Relaxed surfaces of Y3Pd2 (R-3)

Miller indices refer to the conventional cell with roughly a = 8.6 Å, c = 16.1 Å. A slab's termination, or an adsorbate's site, needn't be the most stable one. Unless it was free, the lattice is the bulk crystal's, which may come from another functional.

A (10-11) slab (12 Pd and 18 Y atoms), relaxed in LDA:
30
Lattice="7.308 0 0 -2.2758 6.9446 0 0 0 27.5859" pbc="T T F"
Pd 5.842 1.896 7.818
Y 1.526 6.937 7.883
Y 3.737 3.684 8.27
Y -2.141 6.871 8.999
Y 0.167 3.694 9.32
Pd 2.304 1.65 9.497
Pd 2.583 5.592 9.948
Y 5.063 1.606 10.509
Pd 5.166 4.588 10.641
Pd 0.423 1.61 11.527
Y 0.27 6.476 11.541
Y 2.603 3.411 11.805
Y 4.127 6.382 12.727
Y -1.061 3.533 13.096
Pd 4.15 1.211 13.215
Pd 3.639 3.737 14.371
Y 1.542 1.414 14.49
Y 1.386 5.51 14.859
Y 5.186 1.536 15.781
Y 5.243 5.416 16.045
Pd 0.058 3.338 16.059
Pd 2.622 0.36 16.945
Y 2.725 3.342 17.076
Pd 2.929 6.3 17.638
Pd 5.485 3.297 18.089
Y 0.314 1.253 18.265
Y 0.346 5.021 18.587
Y 4.052 1.263 19.316
Y 3.987 4.955 19.703
Pd 1.947 3.051 19.767

A (0001) slab (24 Pd and 36 Y atoms), relaxed in LDA:
60
Lattice="8.5762 0 0 0 14.8544 0 0 0 26.05" pbc="T T F"
Y 0.004 14.833 7.569
Y 3.244 4.399 8.893
Y 7.467 8.035 8.913
Y 2.159 9.885 8.888
Y 3.185 0.694 9.001
Y 6.422 2.431 9.031
Y 7.546 11.742 9.031
Pd 0.879 2.226 9.107
Pd 1.489 12.976 9.115
Pd 6.239 14.48 9.136
Pd 5.863 5.348 9.291
Pd 1.675 7.146 9.276
Pd 5.32 9.843 9.31
Y 4.26 12.439 9.736
Y 0.033 4.911 9.839
Y 4.293 7.443 10.57
Y 0.001 0.005 10.841
Pd 2.508 5.388 11.413
Pd 6.993 6.916 11.409
Pd 3.397 10.031 11.388
Pd 6.712 12.789 11.437
Pd 2.696 14.279 11.434
Pd 7.717 2.632 11.471
Y 5.262 0.596 11.829
Y 2.167 2.587 11.816
Y 5.397 4.296 11.84
Y 1.005 8.043 11.836
Y 1.147 11.689 11.824
Y 6.471 9.964 11.865
Y 4.282 12.354 12.992
Y 0.006 4.976 13.058
Y 7.602 1.879 14.221
Y 3.141 5.641 14.226
Y 6.393 7.366 14.185
Y 3.283 9.287 14.214
Y 7.467 13.035 14.21
Y 2.121 14.743 14.234
Pd 1.592 3.052 14.616
Pd 6.153 4.541 14.613
Pd 5.871 10.414 14.641
Pd 1.78 11.942 14.637
Pd 5.147 14.699 14.579
Pd 0.891 7.299 14.662
Y 4.288 2.471 15.209
Y 8.571 9.887 15.48
Y 4.255 12.419 16.211
Y 0.028 4.891 16.314
Pd 7.544 7.487 16.74
Pd 2.613 10.184 16.774
Pd 7.001 11.982 16.759
Pd 3.409 0.25 16.943
Pd 6.625 2.85 16.914
Pd 2.799 4.354 16.935
Y 6.443 0.045 17.019
Y 1.103 1.782 17.049
Y 5.319 5.588 17.019
Y 5.397 9.295 17.137
Y 2.129 7.445 17.162
Y 1.044 12.931 17.157
Y 4.284 2.497 18.481

A (11-20) slab (36 Pd and 54 Y atoms), relaxed in LDA:
90
Lattice="11.2676 0 0 3.5755 14.172 0 0 0 28.1643" pbc="T T F"
Y 11.696 9.709 7.694
Y 9.81 2.793 7.834
Y 2.405 6.139 8.118
Y 9.873 6.635 8.643
Pd 13.378 11.556 8.679
Y 11.746 13.783 8.833
Pd 11.566 4.545 8.94
Y 6.516 4.793 8.873
Y 8.398 11.934 8.91
Pd 4.735 6.885 9.22
Pd 6.292 13.891 9.335
Pd 9.632 9.424 9.414
Pd 7.69 2.339 9.513
Y 6.948 8.591 9.745
Y 5.021 1.433 9.84
Pd 12.198 7.938 9.751
Y 3.42 9.313 9.811
Y 1.585 2.265 9.88
Pd 10.207 1.234 10.144
Pd 3.966 4.248 10.245
Pd 5.998 11.221 10.294
Y 3.66 12.916 10.567
Y 11.661 11.001 10.838
Pd 7.834 6.147 10.896
Pd 9.726 13.177 10.945
Y 9.711 3.985 11.053
Y 1.586 5.588 11.229
Y 10.004 7.816 11.783
Y 4.96 6.546 11.912
Y 6.778 13.548 11.945
Y 8.09 0.726 12.011
Y 6.462 3.613 11.991
Y 8.412 10.69 12.005
Pd 7.087 8.235 12.705
Pd 5.266 1.033 12.784
Y 5.076 10.305 12.809
Y 3.258 3.072 12.939
Y 11.288 1.385 13.048
Y 13.207 8.528 13.045
Pd 10.826 10.2 13.464
Pd 8.875 3.074 13.659
Pd 4.685 12.996 13.728
Pd 2.894 5.857 13.833
Y 8.139 5.864 13.93
Y 13.334 11.984 13.903
Y 11.444 4.765 14.235
Pd 5.422 4.772 14.331
Y 9.824 12.817 14.262
Pd 7.206 11.805 14.436
Pd 10.708 7.555 14.505
Pd 8.757 0.429 14.701
Y 6.376 2.101 15.119
Y 8.295 9.244 15.117
Y 5.058 7.557 15.225
Y 3.24 0.324 15.356
Pd 3.049 9.596 15.38
Pd 1.228 2.394 15.459
Y 1.853 7.016 16.174
Y 11.493 9.903 16.154
Y 5.113 11.253 16.219
Y 14.747 14.111 16.16
Y 3.355 4.083 16.253
Y 9.579 2.813 16.381
Y 6.73 5.041 16.936
Y 9.872 6.644 17.111
Pd 13.433 11.624 17.219
Pd 11.749 4.482 17.269
Y 11.498 13.8 17.326
Y 8.231 11.885 17.597
Pd 4.35 6.381 17.92
Pd 5.892 13.58 17.87
Pd 9.376 9.395 18.02
Y 6.73 8.364 18.285
Y 3.294 9.196 18.325
Y 4.895 1.316 18.353
Y 1.367 2.038 18.42
Pd 7.385 2.691 18.414
Pd 11.893 8.29 18.652
Pd 9.951 1.205 18.75
Pd 5.599 10.91 18.829
Pd 3.58 3.744 18.944
Pd 8.017 6.084 19.225
Y 1.799 5.836 19.292
Y 11.412 11.018 19.331
Y 3.492 12.867 19.254
Y 9.71 3.994 19.521
Pd 9.781 13.245 19.485
Y 5.91 4.49 20.046
Y 9.773 7.836 20.33
Y 7.887 0.92 20.47

A (21-31) slab (24 Pd and 36 Y atoms), relaxed in LDA:
60
Lattice="7.308 0 0 -0.4805 16.9396 0 0 0 25.0997" pbc="T T F"
Y 7.137 1.935 7.876
Pd 7.027 4.803 7.931
Pd 3.472 8.645 8.013
Pd 4.224 12.612 7.975
Y 2.011 10.968 8.094
Y 5.614 15.108 8.178
Y 2.386 4.162 8.318
Y 0.996 7.355 8.303
Y 3.478 0.918 8.773
Y 5.748 10.08 8.795
Y 4.808 6.382 8.888
Y 1.973 14.344 8.927
Pd 6.94 12.681 8.976
Pd 5.025 3.237 9.071
Pd 0.374 16.684 9.257
Pd 1.453 2.262 10.308
Pd 2.191 6.154 10.433
Pd 4.08 15.664 10.418
Y 4.386 12.608 10.623
Y 7.126 4.534 10.686
Y 3.145 8.894 10.777
Y 6.13 1.047 11.059
Y 0.708 11.55 11.291
Y 6.809 14.751 11.262
Y 3.691 3.654 11.485
Y 7.015 8.038 11.496
Pd 4.699 6.384 11.67
Pd 5.442 10.348 11.834
Pd 2.264 13.966 11.833
Y 1.92 16.897 11.833
Y 2.151 6.27 13.267
Pd 1.807 9.201 13.266
Pd 5.937 12.819 13.265
Pd 6.68 16.783 13.43
Y 0.861 2.573 13.614
Y 4.364 15.129 13.604
Y 4.57 8.416 13.837
Y 3.363 11.617 13.809
Y 5.73 5.18 14.041
Y 0.926 14.273 14.323
Y 4.734 1.694 14.414
Y 6.993 10.559 14.476
Pd 2.361 0.074 14.666
Pd -0.009 7.503 14.681
Pd 3.099 3.965 14.791
Pd 3.698 6.483 15.842
Pd 6.834 2.991 16.029
Pd 4.44 10.486 16.124
Y 2.098 8.823 16.172
Y 6.572 16.785 16.211
Y 1.073 5.31 16.326
Y 5.632 13.087 16.305
Y 2.166 2.065 16.782
Y 3.075 15.812 16.796
Y 5.765 8.059 16.921
Y 2.06 12.199 17.005
Pd -0.152 10.555 17.125
Pd 0.6 14.522 17.086
Pd 4.833 1.424 17.168
Y 4.723 4.293 17.224

A (10-10) slab (30 Pd and 45 Y atoms), relaxed in LDA:
75
Lattice="8.5762 0 0 0 16.125 0 0 0 26.6328" pbc="T T F"
Y 7.521 9.571 7.788
Y 0.963 6.463 8.018
Pd 6.743 12.317 8.039
Y 4.218 10.818 8.217
Pd 1.775 14.528 8.195
Y 1.92 1.161 8.329
Y 4.476 14.153 8.335
Pd 7.52 1.511 8.445
Y 4.353 7.519 8.423
Y 6.489 4.249 8.528
Pd 0.668 3.73 8.717
Pd 1.852 9.179 8.663
Pd 7.035 6.981 8.982
Y 1.083 11.955 9.149
Y 7.734 14.933 9.059
Pd 5.843 9.257 10.098
Y 5.253 1.167 10.219
Y 3.075 4.222 10.204
Pd 2.482 6.973 10.387
Pd 3.473 12.364 10.526
Y 6.484 11.961 10.7
Y 0.036 8.674 10.825
Y 8.524 2.068 10.893
Y 2.154 14.93 10.928
Y 8.529 5.379 10.992
Pd 5.213 14.567 10.953
Pd 6.018 3.785 11.203
Pd 2.683 1.598 11.254
Y 3.333 9.592 11.366
Y 5.427 6.583 11.556
Y 7.453 14.915 12.625
Y 0.989 11.972 12.663
Pd 1.596 3.81 12.793
Pd 6.669 1.571 12.887
Y 2.231 6.609 13.208
Pd 7.697 6.966 13.214
Y 4.288 0 13.316
Y 4.293 12.849 13.27
Y 4.283 3.276 13.362
Pd 0.88 9.159 13.419
Y 6.345 9.516 13.424
Pd 1.907 14.554 13.746
Pd 6.98 12.315 13.84
Y 1.124 1.21 14.008
Y 7.587 4.153 13.97
Y 3.15 9.542 15.076
Y 5.243 6.533 15.267
Pd 2.558 12.34 15.43
Pd 5.893 14.527 15.379
Y 0.047 10.746 15.641
Y 6.422 1.195 15.705
Pd 3.363 1.558 15.68
Y 0.053 14.057 15.74
Y 8.54 7.451 15.808
Y 2.092 4.164 15.933
Pd 5.103 3.761 16.107
Pd 6.094 9.152 16.246
Y 5.501 11.903 16.429
Y 3.323 14.958 16.413
Pd 2.734 6.868 16.535
Y 7.493 4.17 17.484
Y 0.842 1.192 17.574
Pd 1.541 9.144 17.65
Pd 7.908 12.395 17.916
Pd 6.724 6.946 17.969
Y 2.087 11.876 18.104
Y 4.223 8.606 18.21
Pd 1.056 14.614 18.188
Y 4.1 1.972 18.298
Y 6.656 14.964 18.303
Pd 6.801 1.597 18.438
Y 4.358 5.307 18.415
Pd 1.833 3.808 18.594
Y 7.613 9.662 18.614
Y 1.055 6.554 18.844
